Relaxed structures: NaCaCrH6

In NaCaCrH6, one Cr atom in 4 was replaced by Mn, Ni or Zn. All runs used one cell of 36 atoms, in which the atoms and the lattice relaxed.

NaCaCrH6 (F-43m), spin-polarized, relaxed in r2SCAN (our DFT code):
{"group": "F-43m", "cell": {"a": 7.233}, "sites": [["Ca", "4b", 0, 0, 0.5], ["Cr", "4c", 0.25, 0.25, 0.25], ["H", "24g", 0.0146, 0.25, 0.25], ["Na", "4a", 0, 0, 0]]}

NaCaCrH6 (F-43m), spin-polarized, relaxed in r2SCAN-L (VASP):
{"group": "F-43m", "cell": {"a": 7.173}, "sites": [["Ca", "4b", 0, 0, 0.5], ["Cr", "4c", 0.25, 0.25, 0.25], ["H", "24g", 0.0132, 0.25, 0.25], ["Na", "4a", 0, 0, 0]]}

NaCaCrH6 (F-43m), spin-polarized, relaxed in HISS (our DFT code):
{"group": "F-43m", "cell": {"a": 7.237}, "sites": [["Ca", "4b", 0, 0, 0.5], ["Cr", "4c", 0.25, 0.25, 0.25], ["H", "24g", 0.0148, 0.25, 0.25], ["Na", "4a", 0, 0, 0]]}

NaCaCrH6 (F-43m), spin-polarized, relaxed in HSE06 (our DFT code):
{"group": "F-43m", "cell": {"a": 7.248}, "sites": [["Ca", "4b", 0, 0, 0.5], ["Cr", "4c", 0.25, 0.25, 0.25], ["H", "24g", 0.0147, 0.25, 0.25], ["Na", "4a", 0, 0, 0]]}

Mn substituting for Cr in NaCaCrH6 (F-43m), 1 in 4, spin-polarized, relaxed in r2SCAN (our DFT code):
{"group": "P-43m", "cell": {"a": 7.208}, "sites": [["Ca", "4e", 0.2496, 0.2496, 0.2496], ["Cr", "3c", 0, 0.5, 0.5], ["H", "6f", 0, 0, 0.2264], ["H", "6g", 0.236, 0.5, 0.5], ["H", "12h", 0, 0.2636, 0.5], ["Mn", "1a", 0, 0, 0], ["Na", "4e", 0.2494, 0.2494, 0.7506]]}

Mn substituting for Cr in NaCaCrH6 (F-43m), 1 in 4, spin-polarized, relaxed in PBEsol (our DFT code):
{"group": "P-43m", "cell": {"a": 7.141}, "sites": [["Ca", "4e", 0.2497, 0.2497, 0.2497], ["Cr", "3c", 0, 0.5, 0.5], ["H", "6f", 0, 0, 0.229], ["H", "6g", 0.238, 0.5, 0.5], ["H", "12h", 0, 0.2617, 0.5], ["Mn", "1a", 0, 0, 0], ["Na", "4e", 0.2494, 0.2494, 0.7506]]}

Mn substituting for Cr in NaCaCrH6 (F-43m), 1 in 4, spin-polarized, relaxed in r2SCAN-L (VASP):
{"group": "P-43m", "cell": {"a": 7.149}, "sites": [["Ca", "4e", 0.2495, 0.2495, 0.2495], ["Cr", "3c", 0, 0.5, 0.5], ["H", "6f", 0, 0, 0.2286], ["H", "6g", 0.2373, 0.5, 0.5], ["H", "12h", 0, 0.2623, 0.5], ["Mn", "1a", 0, 0, 0], ["Na", "4e", 0.2496, 0.2496, 0.7504]]}

Ni substituting for Cr in NaCaCrH6 (F-43m), 1 in 4, spin-polarized, relaxed in r2SCAN (our DFT code) (doubtful):
{"group": "P-43m", "cell": {"a": 7.167}, "sites": [["Ca", "4e", 0.252, 0.252, 0.252], ["Cr", "3c", 0, 0.5, 0.5], ["H", "6f", 0, 0, 0.2132], ["H", "6g", 0.2373, 0.5, 0.5], ["H", "12h", 0, 0.2614, 0.5], ["Na", "4e", 0.2501, 0.2501, 0.7499], ["Ni", "1a", 0, 0, 0]]}

Ni substituting for Cr in NaCaCrH6 (F-43m), 1 in 4, spin-polarized, relaxed in PBEsol (our DFT code):
{"group": "P-43m", "cell": {"a": 7.108}, "sites": [["Ca", "4e", 0.2585, 0.2585, 0.2585], ["Cr", "3c", 0, 0.5, 0.5], ["H", "6f", 0, 0, 0.2116], ["H", "6g", 0.239, 0.5, 0.5], ["H", "12h", 0, 0.2599, 0.5], ["Na", "4e", 0.2512, 0.2512, 0.7488], ["Ni", "1a", 0, 0, 0]]}

Ni substituting for Cr in NaCaCrH6 (F-43m), 1 in 4, spin-polarized, relaxed in r2SCAN-L (VASP):
{"group": "P-43m", "cell": {"a": 7.113}, "sites": [["Ca", "4e", 0.2521, 0.2521, 0.2521], ["Cr", "3c", 0, 0.5, 0.5], ["H", "6f", 0, 0, 0.2155], ["H", "6g", 0.2386, 0.5, 0.5], ["H", "12h", 0, 0.2602, 0.5], ["Na", "4e", 0.2504, 0.2504, 0.7496], ["Ni", "1a", 0, 0, 0]]}

Zn substituting for Cr in NaCaCrH6 (F-43m), 1 in 4, spin-polarized, relaxed in r2SCAN (our DFT code):
{"group": "P-43m", "cell": {"a": 7.196}, "sites": [["Ca", "4e", 0.2479, 0.2479, 0.2479], ["Cr", "3c", 0, 0.5, 0.5], ["H", "6f", 0, 0, 0.2409], ["H", "6g", 0.2363, 0.5, 0.5], ["H", "12h", 0, 0.263, 0.5], ["Na", "4e", 0.251, 0.251, 0.749], ["Zn", "1a", 0, 0, 0]]}

Zn substituting for Cr in NaCaCrH6 (F-43m), 1 in 4, spin-polarized, relaxed in PBEsol (our DFT code):
{"group": "P-43m", "cell": {"a": 7.124}, "sites": [["Ca", "4e", 0.248, 0.248, 0.248], ["Cr", "3c", 0, 0.5, 0.5], ["H", "6f", 0, 0, 0.2445], ["H", "6g", 0.2385, 0.5, 0.5], ["H", "12h", 0, 0.2606, 0.5], ["Na", "4e", 0.2511, 0.2511, 0.7489], ["Zn", "1a", 0, 0, 0]]}

Zn substituting for Cr in NaCaCrH6 (F-43m), 1 in 4, spin-polarized, relaxed in HISS (our DFT code):
{"group": "P-43m", "cell": {"a": 7.206}, "sites": [["Ca", "4e", 0.2485, 0.2485, 0.2485], ["Cr", "3c", 0, 0.5, 0.5], ["H", "6f", 0, 0, 0.2424], ["H", "6g", 0.2359, 0.5, 0.5], ["H", "12h", 0, 0.2633, 0.5], ["Na", "4e", 0.251, 0.251, 0.749], ["Zn", "1a", 0, 0, 0]]}

Zn substituting for Cr in NaCaCrH6 (F-43m), 1 in 4, spin-polarized, relaxed in HSE06 (our DFT code):
{"group": "P-43m", "cell": {"a": 7.214}, "sites": [["Ca", "4e", 0.2483, 0.2483, 0.2483], ["Cr", "3c", 0, 0.5, 0.5], ["H", "6f", 0, 0, 0.2436], ["H", "6g", 0.2361, 0.5, 0.5], ["H", "12h", 0, 0.2631, 0.5], ["Na", "4e", 0.2511, 0.2511, 0.7489], ["Zn", "1a", 0, 0, 0]]}
